Computed properties of KVBr4Cl2 (I-4m2)

KVBr4Cl2 was modelled from KVCl6 (F-43m; itself a constructed crystal) by replacing 66.7% of the Cl by Br in an ordered pattern.

Method
The geometry is from r2SCAN (our DFT code, 500 eV cutoff) under symmetry constraints. Single-point runs followed with the hybrid r2SCANh (VASP) and PBEsol+U (Quantum ESPRESSO; U = 3.25 eV on V 3d with ortho-atomic projectors). Values from PBEsol (our DFT code) follow a separate relaxation.

Computing times, on virtual CPUs of a shared AMD EPYC server
Method | k-points | One run
r2SCAN (our DFT code) | 5×5×5 | 43 s on 1 CPU
r2SCAN (VASP) | 5×5×5 | not given
PBEsol (our DFT code) | 5×5×5 | 24 s on 1 CPU
PBEsol+U (Quantum ESPRESSO) | 5×5×5 | not given
SCAN (GPAW) | 5×5×5 | not given
r2SCANh (VASP) | 3×3×3 | not given
PBEsol+DMFT (w2dynamics) | 6×6×6 | not given
One run is the wall time to compute the 8-atom cell from scratch, at fixed geometry with those k-points, plus any analysis of its bands, orbitals and charges, which differs between methods. Semilocal runs correct the energies, forces and stresses of r2SCANh (VASP) for a coarse k-mesh, and a single run's time leaves them out. DMFT's k-points and times are for primitive cells, which can have fewer atoms, and one run covers its bands and all the iterations of its loop.

The cell's proportions changed by 39% as it relaxed. The formation energy's elemental references include the Br2 molecule. r2SCANh is a global hybrid on r2SCAN.

Properties
Property | r2SCAN | r2SCANh | PBEsol | PBEsol+U
Band gap (eV) | 0.67 | 1.32 | 0.47 | 0.77
Formation energy (eV/atom) | −1.278 | n/a | −1.139 | n/a
Volume per atom (Å³) | 31.34 | n/a | 29.71 | n/a
Harmonic-mean hole mass (m_e) | 1.88 | n/a | 1.70 | n/a

In r2SCAN the gap is indirect; the valence edge is mainly Br p; the conduction edge is mainly V d. Local-orbital LDA in the program CP2K disagrees on the volume per atom, giving 27.18 Å³. The hybrid HSE06 in our DFT code has no result, as it relaxes the crystal to another structure. The machine-learned potential PET-MAD-S 1.6 has no result, as it relaxes the crystal to another structure. Dynamical mean-field theory (PBEsol+DMFT in w2dynamics; U = 5.8 eV and J = 0.64 eV on V d; a static U of 3 eV on Br p and 4 eV on Cl p) describes the paramagnet at 600 K. Such results depend on U and J, and a gap is typically 0.6 eV off. The paramagnet is an insulator, whose states are 1% V d just below the gap and 72% just above. It has a gap of about 0.5 eV and no large unscreened d moment.

Stability
At 0 K, PBEsol finds it unstable against strain.

Structure
The crystal is tetragonal, I-4m2 (No. 119), with a = 7.880 Å, c = 8.076 Å. Its sites are Br 8h (0.279, 0.221, 1/4); Cl 4f (0, 1/2, 0.025); K 2a (0, 0, 0); V 2d (1/2, 0, 1/4). K has 8 Br at 3.46 Å; V has 4 Br at 2.46 and 2 Cl at 2.22 Å.